Relaxed structures: amorphous SiO2/HfO2 with an oxide layer of 75% Pa and 25% Zr

Each slab has the added oxide between SiO2 below and HfO2 above. Learned potentials melted, quenched and relaxed it. DFT then relaxed only its middle, for up to 12 steps.

A slab (Hf24O115Pa6Si24Zr2), relaxed in r2SCAN:
171
Lattice="10.5 0 0 0 10.5 0 0 0 30" pbc="T T F"
O 1.498 8.148 5.315
O 4.139 8.991 5.445
O 9.318 9.075 5.417
O 3.448 6.298 5.735
O 6.758 9.815 5.684
Si 2.994 7.885 5.918
Si 0.307 8.926 6.106
O 0.81 10.486 6.209
Si 8.231 9.89 6.343
Si 5.265 9.789 6.371
O 5.073 0.924 6.545
O 8.931 0.849 6.735
O 4.364 3.748 6.776
O 0.397 2.699 6.987
Si 3.603 5.219 6.996
Si 0.012 1.104 7.098
Si 4.455 2.186 7.382
O 2.082 4.79 7.426
O 2.825 8.132 7.526
O 10.45 8.149 7.525
O 2.952 1.601 7.581
O 5.263 8.869 7.748
O 8.076 9.159 7.776
Si 1.056 3.74 8.096
O 4.382 6.175 8.104
O 8.307 6.559 8.195
Si 4.171 7.804 8.384
Si 9.045 8.014 8.354
O 0.596 0.721 8.596
O 5.297 2.321 8.781
Si 2.056 1.378 8.914
O 6.665 4.502 8.896
O 10.365 4.466 8.903
O 1.812 2.927 9.322
Si 7.579 5.753 9.414
Si 6.307 3.111 9.716
O 7.654 2.207 9.771
O 2.781 0.389 9.944
O 9.407 8.246 9.906
O 3.918 8.409 9.882
O 6.671 6.864 10.187
Si 10.049 4.419 10.49
O 8.605 5.161 10.527
O 9.213 0.302 10.621
Si 3.467 9.688 10.811
Si 8.712 1.783 10.889
O 9.89 2.857 10.941
Si 9.093 9.274 11.104
O 5.669 3.042 11.226
O 0.633 5.029 11.49
O 7.539 9.036 11.538
O 4.684 0.007 11.574
Si 6.77 7.604 11.628
O 2.373 9.125 11.883
O 5.269 7.698 12.199
O 10.187 9.041 12.262
O 8.016 1.845 12.404
O 7.697 6.757 12.651
Pa 5.35 1.593 12.843
Si 1.127 9.53 12.856
O 1.136 0.664 12.957
O 3.168 6.136 12.967
O 2.473 2.935 13.271
O 7.671 4.212 13.327
Si 4.52 6.873 13.408
Pa 1.472 4.899 13.47
Si 8.543 2.895 13.579
O 10.108 3.24 13.809
Si 7.247 5.705 13.784
Si 2.139 1.49 13.93
O 5.632 5.772 13.899
O 3.579 0.703 14.042
O 0.197 6.38 13.982
O 5.187 3.071 14.311
O 6.127 0.367 14.407
O 1.185 8.951 14.355
O 4.294 7.994 14.543
O 8.25 2.14 14.973
O 7.933 6.092 15.179
O 1.508 1.616 15.431
O 8.612 9.293 15.432
Zr 4.628 9.708 15.356
O 3.592 4.982 15.548
Pa 10.138 7.887 15.483
O 1.043 4.419 15.637
Si 4.752 3.848 15.672
Hf 10.21 2.671 15.915
Zr 7.672 0.493 16.23
O 6.016 4.347 16.571
O 3.112 10.139 16.621
O 3.987 2.79 16.703
O 6.05 9.467 16.734
O 1.625 6.929 16.763
O 9.419 1.178 16.974
O 9.165 3.977 17.065
Hf 7.753 5.386 17.08
O 9.343 6.76 17.225
Pa 2.254 4.984 17.296
O 0.051 8.947 17.297
Hf 2.508 1.428 17.419
O 6.467 1.659 17.388
O 4.158 7.576 17.563
O 1.12 2.913 17.655
Pa 2.307 8.567 18.152
O 7.214 6.902 18.396
Hf 5.533 2.925 18.522
Hf 5.7 8.377 18.535
O 1.511 0.172 18.627
O 3.999 4.618 18.704
Hf 9.173 8.162 18.695
O 7.33 4.332 18.937
O 0.575 5.169 18.899
O 7.604 9.5 18.904
O 3.722 1.827 19.012
O 4.131 9.563 19.107
Pa 9.796 3.315 19.247
O 8.603 1.733 19.629
O 2.553 6.918 19.676
O 0.524 8.309 19.696
O 5.92 1.72 20.16
O 5.546 7.031 20.211
O 0.672 2.148 20.275
O 9.079 6.889 20.274
Hf 7.269 5.808 20.375
Hf 0.589 0.212 20.476
Hf 7.485 0.356 20.482
Hf 4.201 0.498 20.497
Hf 3.998 5.65 20.48
Hf 0.677 6.302 20.54
O 9.283 4.509 20.96
O 5.706 4.572 21.005
O 5.787 9.811 21.024
O 9.276 9.926 20.994
O 2.366 10.053 21.049
O 2.202 4.859 21.072
O 0.523 0.586 22.64
O 4.008 0.578 22.634
O 7.528 0.58 22.639
O 0.525 5.835 22.634
O 4.025 5.831 22.638
O 7.506 5.834 22.639
O 0.519 3.312 22.837
O 4.017 3.302 22.821
O 7.513 3.308 22.827
O 0.523 8.558 22.827
O 4.021 8.554 22.829
O 7.525 8.558 22.837
Hf 2.271 4.425 23.118
Hf 5.763 4.427 23.122
Hf 9.266 4.423 23.12
Hf 2.272 9.675 23.12
Hf 5.771 9.669 23.118
Hf 9.275 9.677 23.126
Hf 0.519 1.839 24.223
Hf 4.015 1.838 24.215
Hf 7.516 1.841 24.218
Hf 0.523 7.091 24.217
Hf 4.021 7.087 24.221
Hf 7.52 7.087 24.223
O 2.267 0.547 24.595
O 5.766 0.547 24.582
O 9.273 0.549 24.597
O 2.273 2.989 24.646
O 5.763 2.987 24.646
O 9.262 2.988 24.645
O 2.273 5.798 24.589
O 5.766 5.795 24.6
O 9.268 5.798 24.586
O 2.271 8.239 24.647
O 5.77 8.237 24.649
O 9.275 8.237 24.649

A slab (Hf24O115Pa6Si24Zr2), relaxed in r2SCAN:
171
Lattice="10.5 0 0 0 10.5 0 0 0 30" pbc="T T F"
O 9.98 6.447 5.388
O 8.835 9.25 5.408
O 1.002 4.284 5.734
O 8.344 1.584 5.815
Si 9.176 7.733 6.026
O 8.813 4.104 6.129
O 4.013 0.08 6.189
O 3.7 4.014 6.151
Si 10.143 5.045 6.228
O 7.734 7.048 6.218
O 5.351 8.254 6.182
Si 8.335 0.041 6.337
O 2.123 1.965 6.254
O 6.27 3.27 6.399
Si 2.203 3.553 6.559
O 1.362 9.98 6.613
Si 7.845 2.907 6.65
O 6.756 10.362 6.676
Si 2.582 0.539 6.842
O 5.545 5.747 6.769
Si 5.262 9.753 6.805
Si 6.294 7.138 6.899
Si 5.084 4.227 6.967
O 10.095 8.07 7.323
O 9.394 0.018 7.592
Si 0.196 9.522 7.678
O 10.331 5.324 7.83
O 1.98 3.914 8.147
O 7.871 2.614 8.265
O 2.798 0.661 8.441
O 6.611 7.559 8.446
O 4.989 9.603 8.392
O 4.756 4.007 8.537
Si 0.583 4.335 8.877
O 10.26 2.956 9.05
O 0.914 9.46 9.127
Si 6.125 8.84 9.301
O 7.326 9.913 9.469
Si 8.733 2.896 9.607
Si 2.095 10.402 9.761
Si 4.896 4.336 10.08
O 0.9 5.172 10.202
O 5.761 5.665 10.231
O 8.526 4.265 10.481
O 8.458 1.638 10.562
O 3.423 4.628 10.605
O 2.941 9.261 10.632
Si 7.603 0.29 10.785
O 1.533 0.996 10.838
O 5.764 8.236 10.764
O 5.593 3.141 10.919
Si 2.104 5.202 11.276
O 6.152 0.631 11.419
Si 6.069 6.754 11.379
O 7.645 6.503 11.71
O 2.331 6.727 11.806
O 8.509 9.895 11.771
Si 8.469 5.108 11.894
Si 2.43 8.376 11.916
Si 5.345 1.922 11.956
O 3.788 1.693 12.157
O 0.87 8.78 12.159
O 1.785 4.118 12.444
Zr 1.876 2.084 12.507
O 9.897 5.471 12.566
O 5.129 6.521 12.665
O 7.72 4.171 12.977
Pa 9.948 9.839 13.25
O 3.237 8.737 13.282
O 0.048 1.376 13.399
O 6.024 2.232 13.413
O 9.207 7.803 14
Si 6.79 3.523 14.101
O 2.364 1.302 14.416
Pa 0.446 5.863 14.395
O 7.834 9.871 14.462
O 5.7 4.551 14.669
O 0.698 3.813 14.844
Pa 4.669 6.402 14.767
O 2.689 5.756 14.927
O 6.533 7.529 14.912
Si 7.925 8.274 14.868
O 0.746 9.507 14.951
Pa 3.074 9.926 15.164
O 4.965 0.281 15.29
O 7.57 2.708 15.26
Zr 6.822 0.855 15.477
O 9.443 5.543 15.704
Pa 0.626 2.027 15.859
O 3.557 8.117 15.994
O 0.943 7.15 16.219
O 8.474 8.371 16.421
O 9.614 0.484 16.542
O 1.777 0.024 17.035
O 4.642 5.998 16.996
Hf 0.18 9.024 17.03
O 2.129 2.557 17.092
O 9.658 3.051 17.234
O 6.908 0.601 17.379
Hf 9.575 5.019 17.677
O 7.45 5.92 17.692
Pa 2.556 6.533 17.667
Si 8.119 7.402 17.706
O 9.63 7.176 18.165
Hf 9.037 1.224 18.387
O 0.958 4.939 18.486
O 1.466 8.186 18.456
O 4.131 0.027 18.627
O 7.008 8.168 18.589
Hf 2.517 1.294 18.67
O 4.072 7.841 18.709
O 4.27 2.493 18.827
O 7.433 2.611 18.764
O 10.044 9.859 18.791
Hf 5.57 6.477 18.873
Hf 5.872 1.099 19.148
O 0.45 1.863 19.074
O 3.646 5.419 19.307
O 9.192 4.739 19.693
O 7.835 0.304 19.767
O 6.011 4.945 20.088
Hf 0.409 3.529 20.174
Hf 3.869 9.14 20.236
O 2.103 10.339 20.203
Hf 4.202 3.799 20.308
Hf 0.631 8.876 20.279
Hf 7.596 3.708 20.361
Hf 7.392 9.015 20.441
O 2.329 2.874 20.623
O 5.618 10.175 20.59
O 5.822 2.477 20.846
O 5.748 7.638 20.755
O 9.239 8.112 20.837
O 9.266 2.52 20.872
O 2.273 7.803 20.874
O 0.509 3.728 22.455
O 4.008 3.727 22.459
O 7.512 3.732 22.461
O 0.514 8.978 22.468
O 4.023 8.981 22.466
O 7.518 8.982 22.471
O 0.514 1.204 22.65
O 4.014 1.205 22.656
O 7.514 1.208 22.662
O 0.514 6.457 22.654
O 4.014 6.458 22.653
O 7.514 6.458 22.661
Hf 2.263 2.322 22.94
Hf 5.763 2.323 22.947
Hf 9.265 2.323 22.943
Hf 2.265 7.573 22.948
Hf 5.765 7.574 22.953
Hf 9.265 7.577 22.953
Hf 0.512 4.987 24.038
Hf 4.01 4.987 24.04
Hf 7.512 4.988 24.045
Hf 0.516 10.241 24.046
Hf 4.015 10.239 24.048
Hf 7.515 10.241 24.052
O 2.261 3.698 24.409
O 5.761 3.697 24.414
O 9.263 3.699 24.412
O 2.267 8.949 24.417
O 9.266 8.95 24.425
O 5.766 8.951 24.422
O 2.262 0.891 24.471
O 5.762 0.89 24.476
O 9.269 0.891 24.473
O 2.263 6.137 24.469
O 5.76 6.137 24.476
O 9.265 6.138 24.473

A slab (Hf24O115Pa6Si24Zr2), relaxed in r2SCAN:
171
Lattice="10.5 0 0 0 10.5 0 0 0 30" pbc="T T F"
O 6.786 10.088 5.455
O 4.285 0.281 5.648
O 1.712 0.873 5.583
O 9.535 0.22 5.66
O 4.627 8.132 5.714
O 7.779 2.079 6.014
O 3.583 2.873 6.007
O 4.343 5.45 5.962
O 2.183 6.984 6.03
Si 5.308 9.598 6.066
Si 8.001 0.454 6.193
Si 3.167 1.306 6.216
O 9.868 6.897 6.339
Si 0.483 0.132 6.395
Si 3.774 6.914 6.426
O 8.024 4.979 6.606
O 0.832 9.074 6.668
Si 4.42 4.039 6.79
Si 0.841 7.464 6.818
Si 7.532 3.424 6.938
O 5.934 3.531 6.996
Si 8.569 6.41 7.229
O 7.524 7.674 7.471
O 5.565 9.463 7.663
O 7.997 10.326 7.722
O 0.487 0.898 7.842
O 3.092 1.121 7.821
O 3.866 6.94 8.07
Si 7.041 9.083 8.224
O 8.294 2.97 8.29
O 3.903 4.361 8.304
O 1.005 6.893 8.342
O 9.058 6.115 8.739
Si 1.804 0.98 8.787
Si 3.947 5.738 9.177
Si 10.301 6.809 9.502
O 1.905 2.45 9.583
O 7.011 8.859 9.774
Si 8.244 3.092 9.911
O 5.362 6.057 9.914
O 1.994 10.315 9.926
O 9.618 8.2 10.102
O 2.844 5.184 10.237
O 9.743 3.428 10.373
O 7.239 4.288 10.399
O 7.801 1.654 10.54
Si 2.554 3.575 10.596
O 0.275 5.865 10.688
Si 8.149 8.387 10.84
Si 6.538 5.641 10.94
O 4.006 3.021 11.143
O 7.601 6.877 11.24
Si 10.467 4.435 11.416
Si 2.221 10.157 11.538
Si 7.296 0.744 11.79
O 5.643 0.861 11.75
O 1.417 3.769 11.761
O 7.97 9.717 11.808
O 2.932 0.976 12.134
Si 4.343 1.776 12.135
O 3.184 8.979 12.121
O 0.786 9.837 12.225
O 5.872 5.353 12.397
O 9.464 4.681 12.631
O 9.805 7.652 12.85
O 7.812 1.373 13.199
Si 0.323 8.76 13.356
O 4.414 7.33 13.525
O 4.576 2.339 13.654
Si 5.651 6.315 13.705
Si 3.287 8.46 13.679
Zr 8.846 6.108 13.872
O 7.06 7.008 14.021
O 1.69 7.982 13.998
O 0.314 2.16 14.323
O 1.048 5.067 14.645
O 10.204 9.639 14.567
Pa 9.113 1.027 14.882
O 5.267 5.293 14.902
O 3.61 9.536 14.865
O 8.446 4.726 15.295
Pa 5.568 3.069 15.364
O 9.711 7.074 15.504
Pa 1.511 3.303 15.621
O 7.826 9.848 15.639
O 7.556 2.212 15.91
Hf 1.216 6.621 15.927
O 3.179 6.926 15.94
O 3.683 3.759 16.154
O 2.086 1.194 16.489
O 4.988 1.259 16.654
Zr 3.566 10.346 16.708
O 9.878 0.307 16.841
Pa 9.034 8.72 16.771
O 10.289 2.849 16.879
Hf 8.381 3.845 17.02
O 6.262 4.229 16.976
Pa 4.478 5.864 17.109
O 5.704 7.507 17.082
O 1.403 5.031 17.17
O 0.624 8.192 17.211
Hf 0.754 1.101 18.209
O 8.245 7.391 18.426
O 4.842 9.829 18.438
O 2.319 10.038 18.529
O 7.736 2.55 18.589
O 9.167 4.705 18.642
O 2.911 6.972 18.607
O 2.148 2.768 18.678
O 7.451 9.869 18.7
Pa 6.136 1.261 18.761
O 4.948 2.978 19.026
Hf 6.241 8.086 18.964
Hf 0.783 4.333 19.135
O 5.322 6.103 19.218
Hf 1.012 8.228 19.248
O 10.313 10.026 19.183
O 0.43 6.352 19.288
O 10.348 2.358 19.508
Hf 3.417 2.708 20.258
Hf 9.046 6.286 20.263
Hf 3.727 6.576 20.339
Hf 3.596 9.935 20.27
Hf 8.697 3.14 20.36
Hf 8.713 9.714 20.375
O 4.845 0.999 20.489
O 2.587 4.652 20.543
O 4.849 8.296 20.489
O 7.738 1.141 20.738
O 10.004 8.121 20.671
O 2.295 1.061 20.788
O 7.565 4.763 20.807
O 7.468 8.1 20.756
O 2.329 8.24 20.802
O 10.187 4.574 20.871
O 3.46 2.904 22.442
O 8.711 2.9 22.438
O 3.461 6.403 22.441
O 8.71 6.399 22.439
O 3.46 9.901 22.441
O 8.709 9.898 22.439
O 0.932 2.9 22.637
O 6.183 2.899 22.636
O 0.932 6.402 22.636
O 6.181 6.399 22.634
O 0.932 9.902 22.637
O 6.181 9.9 22.634
Hf 7.294 1.15 22.921
Hf 2.044 1.151 22.925
Hf 7.295 4.65 22.921
Hf 2.045 4.653 22.925
Hf 2.046 8.152 22.924
Hf 7.294 8.15 22.922
Hf 4.709 2.9 24.026
Hf 9.957 2.899 24.025
Hf 4.708 6.399 24.025
Hf 9.957 6.399 24.024
Hf 4.708 9.899 24.026
Hf 9.958 9.899 24.026
O 0.603 1.149 24.449
O 5.853 1.149 24.448
O 3.411 1.153 24.399
O 8.66 1.152 24.396
O 0.602 4.65 24.447
O 5.853 4.649 24.447
O 3.411 4.656 24.401
O 8.661 4.651 24.398
O 5.854 8.149 24.445
O 0.603 8.15 24.449
O 3.411 8.152 24.4
O 8.661 8.15 24.397

A slab (Hf24O115Pa6Si24Zr2), relaxed in r2SCAN:
171
Lattice="10.5 0 0 0 10.5 0 0 0 30" pbc="T T F"
O 10.209 9.089 5.508
O 7.659 10.104 5.499
O 9.969 1.146 5.596
O 5.818 1.536 5.613
O 5.078 9.391 5.573
O 4.571 6.675 5.689
O 2.568 8.235 5.709
O 1.618 2.688 5.859
Si 9.177 10.267 6.029
Si 6.171 0 6.074
O 4.926 4.071 6.06
O 2.42 5.132 6.1
O 7.561 3.459 6.248
Si 4.148 8.184 6.163
Si 1.2 8.951 6.223
O 1.77 10.483 6.234
Si 0.911 1.338 6.365
Si 6.017 2.934 6.453
Si 4.015 5.354 6.478
Si 1.333 4.062 6.693
O 10.188 4.301 6.7
Si 8.727 3.839 7.337
O 0.701 8.116 7.527
O 6.209 0.022 7.705
O 9.097 10.41 7.669
O 4.386 8.223 7.785
O 0.667 1.459 7.965
O 5.759 2.565 8.023
O 4.184 5.686 8.086
O 1.819 3.884 8.215
O 8.077 5.046 8.198
O 8.884 2.545 8.311
Si 9.695 1.157 8.555
Si 5.887 1.155 8.814
Si 4.749 7.035 8.846
O 6.361 6.863 9.056
Si 0.97 7.788 9.062
O 1.555 6.285 9.178
Si 7.354 5.666 9.456
O 2.132 8.846 9.497
Si 1.754 4.73 9.576
O 4.637 0.781 9.785
O 7.062 1.286 9.989
O 9.578 0.776 10.094
O 10.32 8.065 10.175
O 6.621 4.5 10.294
O 4.124 7.455 10.31
O 3.058 4.321 10.423
O 8.421 6.379 10.411
O 0.45 4.391 10.475
Si 2.941 8.463 10.839
Si 8.366 1.501 10.954
O 8.842 3.089 11.064
Si 4.356 0.676 11.391
O 3.408 9.844 11.519
Si 10.309 3.457 11.603
O 1.833 7.667 11.806
Si 0.227 8.104 11.752
O 3.794 2.147 11.862
Si 3.571 3.785 11.861
Si 6.484 4.374 11.902
Si 8.084 6.825 11.908
O 0.653 2.114 11.993
O 4.913 4.655 12.13
O 7.012 8.002 12.148
O 5.47 0.339 12.528
O 8.547 0.944 12.486
O 9.594 7.167 12.524
O 0.186 9.533 12.455
O 6.783 2.964 12.557
O 7.437 5.49 12.618
O 2.488 4.184 12.986
O 10.308 4.232 13.06
Pa 0.023 0.804 13.581
Pa 5.74 8.595 13.836
O 3.712 8.517 13.869
Zr 6.016 1.871 13.969
Si 1.204 4.093 13.96
O 4.795 3.305 14.344
O 5.095 6.641 14.519
O 1.102 2.735 14.839
O 1.255 5.432 14.868
O 7.557 8.168 14.87
O 1.593 0.217 14.991
O 9.22 0.154 15.035
O 6.208 10.43 15.134
Pa 2.788 7.054 15.208
O 0.576 7.687 15.265
Pa 9.295 6.626 15.467
Hf 5.662 4.64 15.563
O 7.582 5.487 15.608
O 6.754 2.771 15.693
O 3.749 5.379 16.246
Zr 7.893 9.86 16.169
O 4.16 1.391 16.383
Pa 2.107 1.408 16.619
O 3.709 8.273 16.6
O 9.895 5.48 17.079
O 9.034 8.288 17.053
O 7.833 1.052 17.29
Hf 5.931 1.77 17.285
O 0.225 1.327 17.419
O 5.334 3.8 17.524
O 5.821 9.965 18.038
O 2.463 3.129 18.333
Pa 3.753 4.993 18.414
O 2.329 6.587 18.4
O 2.729 10.273 18.388
Hf 4.219 8.802 18.466
O 7.805 3.26 18.567
O 4.925 6.821 18.617
Hf 8.97 4.97 18.743
O 7.668 6.626 18.669
Hf 9.227 1.637 18.784
Hf 9.128 8.146 19.045
O 8.565 10.109 19.087
O 10.242 3.49 19.305
O 5.708 1.616 19.403
O 0.464 8.714 19.623
O 10.105 6.354 19.727
Hf 6.738 10.268 19.997
O 0.299 1.183 20.084
Hf 1.482 2.976 20.132
O 5.283 4.821 20.128
Hf 1.462 6.9 20.12
Hf 1.714 10.258 20.125
Hf 6.608 3.263 20.216
Hf 6.342 6.745 20.155
O 5.45 8.679 20.214
O 2.403 4.921 20.494
O 7.93 1.554 20.633
O 7.863 4.931 20.64
O 7.867 8.321 20.647
O 2.805 8.471 20.565
O 2.773 1.473 20.676
O 1.488 3.205 22.267
O 6.738 3.207 22.271
O 1.493 6.708 22.27
O 6.741 6.706 22.27
O 1.49 10.21 22.27
O 6.741 10.209 22.272
O 4.016 3.207 22.469
O 9.267 3.206 22.467
O 4.02 6.705 22.468
O 9.269 6.706 22.465
O 4.019 10.207 22.468
O 9.268 10.207 22.474
Hf 2.905 1.456 22.753
Hf 8.156 1.456 22.757
Hf 2.906 4.956 22.754
Hf 8.155 4.956 22.754
Hf 2.908 8.456 22.754
Hf 8.157 8.456 22.756
Hf 0.242 3.205 23.855
Hf 5.491 3.206 23.858
Hf 0.242 6.705 23.855
Hf 5.493 6.705 23.857
Hf 0.245 10.205 23.858
Hf 5.493 10.207 23.857
O 1.541 1.457 24.227
O 6.789 1.458 24.229
O 1.538 4.956 24.225
O 6.788 4.955 24.227
O 1.54 8.458 24.226
O 6.79 8.454 24.228
O 4.348 1.457 24.28
O 9.599 1.458 24.282
O 4.346 4.957 24.283
O 9.597 4.956 24.278
O 4.349 8.457 24.279
O 9.599 8.454 24.282

A slab (Hf24O115Pa6Si24Zr2), relaxed in r2SCAN:
171
Lattice="10.5 0 0 0 10.5 0 0 0 30" pbc="T T F"
O 7.376 3.233 5.172
O 6.539 0.26 5.58
Si 7.037 1.801 5.957
O 9.09 5.178 6.072
O 6.461 5.6 6.126
Si 7.638 4.477 6.213
O 8.537 1.467 6.485
O 10.352 9.984 6.542
O 4.227 7.091 6.586
O 6.605 8.215 6.645
O 5.668 2.308 6.697
O 0.634 2.072 6.765
O 10.481 7.232 6.8
Si 6.073 9.755 6.797
O 4.453 9.65 6.934
Si 5.798 6.813 6.955
Si 9.944 0.983 7.072
O 2.06 8.692 7.067
O 3.15 3.108 7.162
O 0.946 4.693 7.174
Si 10.15 5.696 7.197
Si 0.469 8.68 7.317
Si 3.575 8.362 7.404
Si 1.544 3.213 7.503
O 7.687 3.846 7.711
Si 4.573 2.698 7.823
O 6.627 10.364 8.212
O 5.784 6.479 8.562
O 9.738 0.863 8.672
O 5.279 3.87 8.738
O 9.519 5.755 8.691
O 4.537 1.378 8.779
O 0.088 8.867 8.899
O 3.736 7.984 8.993
O 1.504 2.949 9.091
Si 6.876 3.673 9.095
O 2.846 5.412 9.128
Si 5.978 0.838 9.344
Si 4.199 6.453 9.335
O 6.927 2.124 9.564
Si 10.121 10.189 9.745
Si 1.836 4.356 10.031
O 7.851 4.383 10.184
Si 9.267 5.224 10.165
O 0.274 4.66 10.533
O 8.799 9.915 10.628
O 0.908 0.023 10.672
O 6.131 10.446 10.7
O 4.373 6.414 10.934
O 8.879 6.425 11.132
O 2.686 4.431 11.445
Si 7.453 9.946 11.534
O 2.755 1.58 11.978
O 7.251 8.323 11.958
Si 1.381 0.684 12.067
Si 3.3 5.853 12.07
O 1.952 6.775 12.317
Si 8.386 7.194 12.437
O 0.192 1.68 12.514
O 7.605 0.263 12.886
O 9.811 7.697 13.065
O 4.656 3.099 13.196
O 4.342 9.104 13.225
O 1.799 10.019 13.174
O 4.329 5.946 13.32
Si 3.274 2.298 13.372
O 8.353 3.577 13.361
Si 0.689 6.801 13.382
O 7.435 6.329 13.484
O 0.149 5.297 13.578
Zr 5.554 7.613 13.662
Pa 10.323 3.214 13.946
Si 3.198 9.929 14.029
O 1.994 3.04 14.065
Pa 6.402 3.882 14.264
O 3.623 0.996 14.368
O 7.305 8.632 14.583
O 1.247 7.421 14.758
Zr 7.608 0.208 14.911
O 9.49 1.34 14.982
O 6.824 2.094 15.006
O 5.558 6.926 15.514
O 3.196 9.306 15.537
Hf 7.811 7.039 15.697
O 5.743 10.406 15.812
O 7.963 4.884 15.909
O 5.303 4.063 15.982
O 1.235 0.064 16.348
O 10.218 3.606 16.328
O 9.529 7.813 16.381
Pa 1.277 8.296 16.649
O 8.51 10.275 16.795
Pa 4.24 0.49 16.924
Pa 10.145 1.183 17.019
Si 8.86 4.143 17.108
O 2.91 7.236 17.083
O 3.338 2.573 17.424
O 7.068 7.753 17.355
Hf 4.92 7.374 17.495
O 8.41 2.637 17.715
Hf 5.074 3.643 17.908
O 5.761 1.689 18.07
O 4.821 9.299 18.162
O 8.774 5.2 18.316
Hf 8.813 8.584 18.259
O 5.035 5.611 18.378
O 10.471 9.881 18.407
O 0.291 7.384 18.555
O 3.131 0.422 18.932
O 0.473 1.796 19.044
Hf 2.519 2.415 19.308
O 6.596 3.811 19.372
O 7.794 10.117 19.401
O 3.949 7.444 19.506
Pa 7.366 1.851 19.683
O 7.816 7.409 19.692
O 3.993 3.684 19.759
O 1.384 4.012 19.865
Hf 3.934 9.307 20.104
Hf 7.816 5.374 20.157
Hf 0.513 10.457 20.339
Hf 4.124 5.624 20.4
O 8.797 3.576 20.537
Hf 0.619 7.266 20.482
O 1.925 8.975 20.543
O 9.751 8.846 20.713
O 6.016 1.229 20.996
Hf 0.131 3.136 20.987
O 5.622 8.912 21.027
Hf 7.513 8.915 20.979
O 9.511 1.194 21.091
O 1.938 1.424 21.066
O 5.946 5.989 21.068
O 9.532 6.126 21.1
O 2.293 6.263 21.111
O 0.578 4.908 22.706
O 4.072 4.909 22.705
O 7.574 4.914 22.7
O 0.572 10.16 22.703
O 4.08 10.161 22.701
O 7.571 10.162 22.703
O 0.573 2.185 22.903
O 4.077 2.185 22.897
O 7.575 2.19 22.888
O 0.577 7.434 22.899
O 4.074 7.436 22.895
O 7.574 7.437 22.896
Hf 2.324 1.072 23.186
Hf 5.827 1.069 23.186
Hf 9.322 1.072 23.187
Hf 2.325 6.32 23.191
Hf 5.823 6.321 23.186
Hf 9.324 6.323 23.186
Hf 0.574 3.658 24.291
Hf 4.076 3.654 24.288
Hf 7.574 3.656 24.282
Hf 0.575 8.906 24.286
Hf 4.076 8.906 24.286
Hf 7.574 8.906 24.287
O 2.326 2.507 24.714
O 5.829 2.505 24.711
O 9.32 2.508 24.713
O 2.324 4.948 24.665
O 5.823 4.947 24.656
O 9.323 4.949 24.658
O 2.326 7.758 24.714
O 5.823 7.755 24.713
O 9.324 7.758 24.712
O 2.325 10.199 24.655
O 5.824 10.198 24.662
O 9.319 10.199 24.659
